Relaxed structures: P4/mmm MnPt(101) on P212121 BaSiO3(001)

2 cells of MnPt(101) on 2 of BaSiO3(001), with [010] along [010]; the film is strained by −1.0% and −1.3% in the plane and +1.3% along its normal. The learned potential PET-MAD placed the film on the substrate, for up to three pairs of terminations. DFT then relaxed up to 6 Å on each side of the interface, with the rest of the substrate held and the rest of the film rigid, and the same atoms of each slab alone.

The interface (12 Ba, 24 Mn, 36 O, 24 Pt and 12 Si atoms), relaxed in r2SCAN+rVV10:
108
Lattice="0 5.5765 0 -9.1388 0 0 0 0 43.2" pbc="T T F"
O -5.666 2.272 6.706
O -1.097 2.272 6.706
Ba -7.881 3.793 6.997
Ba -3.311 3.793 6.997
O -5.672 5.154 7.493
O -1.102 5.154 7.493
Si -5.368 1.128 7.763
Si -0.798 1.128 7.763
O -8.299 1.173 8.144
O -3.729 1.173 8.144
O -6.013 1.515 9.273
O -1.443 1.515 9.273
Si -7.636 1.656 9.591
Si -3.067 1.656 9.591
O -7.934 3.227 9.78
O -3.364 3.227 9.78
Ba -5.594 4.535 10.447
Ba -1.025 4.535 10.447
O -7.98 0.664 10.796
O -3.41 0.664 10.796
O -5.727 3.43 12.83
O -1.158 3.43 12.83
Ba -8.085 1.756 13.153
Ba -3.515 1.756 13.153
O -5.74 0.448 13.741
O -1.171 0.448 13.741
Si -6.04 4.471 14.004
Si -1.471 4.471 14.004
O -7.663 4.358 14.373
O -3.093 4.358 14.373
O -5.378 4.007 15.462
O -0.809 4.007 15.462
Si -8.325 3.893 15.831
Si -3.756 3.893 15.831
O -8.025 2.341 16.094
O -3.456 2.341 16.094
Ba -5.8 1.032 16.682
Ba -1.231 1.032 16.682
O -8.012 4.935 17.005
O -3.443 4.935 17.005
O -5.704 2.232 19.048
O -1.134 2.233 19.048
Ba -7.91 3.819 19.299
Ba -3.341 3.819 19.299
O -5.663 5.179 19.685
O -1.094 5.179 19.684
Si -5.397 1.109 20.151
Si -0.827 1.109 20.151
O -8.366 1.283 20.57
O -3.797 1.283 20.57
O -6.094 1.403 21.624
O -1.525 1.403 21.623
Si -7.686 1.314 22.106
Si -3.117 1.314 22.106
Ba -5.661 4.098 22.602
Ba -1.091 4.098 22.602
O -8.01 2.681 22.859
O -3.441 2.681 22.86
O -7.973 5.519 22.862
O -3.404 5.519 22.861
Mn -7.948 2.685 25.075
Mn -3.379 2.685 25.075
Mn -7.945 5.503 25.077
Mn -3.375 5.503 25.077
Pt -5.673 1.304 25.44
Pt -1.103 1.304 25.44
Pt -5.673 4.093 25.5
Pt -1.103 4.093 25.5
Pt -8.252 1.302 27.49
Pt -3.682 1.302 27.49
Pt -8.243 4.09 27.5
Pt -3.674 4.09 27.5
Mn -5.99 2.678 27.633
Mn -1.421 2.678 27.633
Mn -5.99 5.503 27.634
Mn -1.421 5.503 27.634
Pt -6.57 1.3 29.844
Pt -2.001 1.3 29.844
Mn -8.842 2.695 29.779
Mn -4.273 2.695 29.779
Pt -6.565 4.088 29.837
Pt -1.996 4.088 29.837
Mn -8.842 5.481 29.78
Mn -4.273 5.481 29.779
Pt -4.853 1.299 32.062
Pt -0.284 1.299 32.062
Mn -7.138 2.693 32.062
Mn -2.568 2.693 32.062
Pt -4.853 4.087 32.062
Pt -0.284 4.087 32.062
Mn -7.138 5.481 32.062
Mn -2.568 5.481 32.062
Pt -7.71 1.299 34.325
Pt -3.14 1.299 34.325
Mn -5.425 2.693 34.325
Mn -0.856 2.693 34.325
Pt -7.71 4.087 34.325
Pt -3.14 4.087 34.325
Mn -5.425 5.481 34.325
Mn -0.856 5.481 34.325
Pt -5.997 1.299 36.587
Pt -1.427 1.299 36.587
Mn -8.281 2.693 36.587
Mn -3.712 2.693 36.587
Pt -5.997 4.087 36.587
Pt -1.427 4.087 36.587
Mn -8.281 5.481 36.587
Mn -3.712 5.481 36.587

The strained slab of P4/mmm MnPt(101) alone (24 Mn and 24 Pt atoms), relaxed in r2SCAN+rVV10:
48
Lattice="0 5.5765 0 -9.1388 0 0 0 0 25.6" pbc="T T F"
Mn -8.058 2.585 7.112
Mn -3.489 2.585 7.112
Mn -8.058 5.374 7.112
Mn -3.489 5.374 7.112
Pt -5.788 1.191 7.251
Pt -1.218 1.191 7.251
Pt -5.788 3.979 7.251
Pt -1.218 3.979 7.251
Pt -8.515 1.191 9.44
Pt -3.946 1.191 9.44
Mn -6.245 2.585 9.425
Mn -1.676 2.585 9.425
Pt -8.515 3.979 9.44
Pt -3.946 3.979 9.44
Mn -6.245 5.374 9.425
Mn -1.676 5.374 9.425
Pt -6.814 1.191 11.688
Pt -2.245 1.191 11.688
Mn -9.098 2.585 11.687
Mn -4.529 2.585 11.687
Pt -6.814 3.979 11.688
Pt -2.245 3.979 11.688
Mn -9.098 5.374 11.687
Mn -4.529 5.374 11.687
Pt -5.124 1.191 13.931
Pt -0.555 1.191 13.931
Mn -7.409 2.585 13.931
Mn -2.84 2.585 13.931
Pt -5.124 3.979 13.931
Pt -0.555 3.979 13.931
Mn -7.409 5.374 13.931
Mn -2.84 5.374 13.931
Pt -7.981 1.191 16.194
Pt -3.411 1.191 16.194
Mn -5.696 2.585 16.194
Mn -1.127 2.585 16.194
Pt -7.981 3.979 16.194
Pt -3.411 3.979 16.194
Mn -5.696 5.374 16.194
Mn -1.127 5.374 16.194
Pt -6.268 1.191 18.456
Pt -1.699 1.191 18.456
Mn -8.553 2.585 18.456
Mn -3.983 2.585 18.456
Pt -6.268 3.979 18.456
Pt -1.699 3.979 18.456
Mn -8.553 5.374 18.456
Mn -3.983 5.374 18.456
